Relaxed point defects in NiZnP (P4/nmm)

Each is one defect in a periodic cell, named by the atoms that it adds and removes. Nearby atoms may have rearranged, and its site needn't be the most stable one. Unless it was free, the lattice is the bulk crystal's, which may come from another functional.

One interstitial H atom (HNi16P16Zn16), relaxed in r2SCAN with the lattice free:
49
Lattice="7.6323 0 5.3675 7.6323 0 -5.3675 0 7.6683 -5.3675" pbc="T T T"
Zn 6.667 6.702 -7.08
Zn 10.499 6.718 -7.097
P 4.779 4.788 -6.697
P 8.587 4.793 -6.697
Ni 8.609 2.88 -5.376
Ni 6.683 4.791 -5.38
Ni 10.499 4.859 -5.414
Ni 0.977 6.701 -5.376
Ni 4.757 6.701 -5.376
Ni 8.585 6.715 -5.378
Ni 12.414 6.715 -5.378
P 6.682 2.878 -4.067
P 10.499 3.001 -4.078
P 2.867 6.58 -4.078
P 6.684 6.703 -4.067
P 10.499 6.721 -4.063
P 14.315 6.703 -4.067
Zn 4.767 0.956 -3.661
Zn 8.433 0.956 -3.661
H 10.499 0.956 -3.697
Zn 0.948 4.776 -3.68
Zn 4.785 4.776 -3.68
Zn 8.581 4.806 -3.68
Zn 12.417 4.806 -3.68
Zn 2.867 2.859 -1.703
Zn 6.667 2.88 -1.713
Zn 10.499 2.863 -1.729
Zn 14.331 2.88 -1.713
Zn 6.699 6.702 -1.713
Zn 10.499 6.722 -1.703
P 0.965 0.956 -1.303
P 4.768 0.956 -1.303
P 8.6 0.956 -1.328
P 12.398 0.956 -1.328
P 4.779 4.793 -1.329
P 8.587 4.788 -1.329
Ni 6.712 0.956 -0.03
Ni 10.499 0.956 -0.013
Ni 14.286 0.956 -0.03
Ni 4.757 2.88 -0.009
Ni 8.585 2.866 -0.01
Ni 12.414 2.866 -0.01
Ni 10.499 4.722 -0.046
Ni 6.683 4.791 -0.013
Ni 2.867 0.956 0.165
P 6.684 2.878 1.3
P 10.499 2.86 1.305
Zn 4.933 0.956 1.707
Zn 8.599 0.956 1.706
